Hexagonal Ba2CuTe3 from first principles

This crystal was built from Ba2CuSe3 (P-6; itself a randomly generated crystal) by replacing Se by Te.

How was it computed?
PBEsol: plane-wave DFT (VASP), gave the structure
PET-OMat-S: machine-learned potential, relaxed for itself

Computing times, on virtual CPUs of a shared server
Method | k-points | One run
PBEsol (VASP) | 6×6×8 | not given
MS2 (GPAW) | 6×6×8 | 4.3 min on 8 CPUs
PET-OMat-S | n/a | under 1 s on 1 CPU
One run is the wall time to compute the 6-atom cell from scratch, at fixed geometry with those k-points, plus any analysis of its bands, orbitals and charges, which differs between methods.

A machine-learned potential finds that this structure, once disturbed, distorts and gains at least 196 meV per atom. The density of states is a broadened average over interpolated bands, and can be 20% or more from the value at the Fermi level itself.

Where are the atoms?
data_Ba2CuTe3
_symmetry_space_group_name_H-M 'P-6'
_symmetry_Int_Tables_number 174
_cell_length_a 7.903
_cell_length_b 7.903
_cell_length_c 5.223
_cell_angle_alpha 90
_cell_angle_beta 90
_cell_angle_gamma 120
loop_
_atom_site_label
_atom_site_fract_x
_atom_site_fract_y
_atom_site_fract_z
Cu1 0 0 0.5
Te1 0.0949 0.3494 0.5
Ba1 0.6667 0.3333 0.5
Ba2 0.3333 0.6667 0

What does the calculation predict?
Property | PBEsol | PET-OMat-S
Formation energy (eV/atom) | −0.735 | −0.867
Volume per atom (Å³) | 47.08 | 49.70
Density of states at E_F (states/eV per atom) | 1.34 | n/a

It has no band gap in PBEsol.

What is known of its stability?
At 0 K, PET-OMat-S finds almost no stiffness against one strain.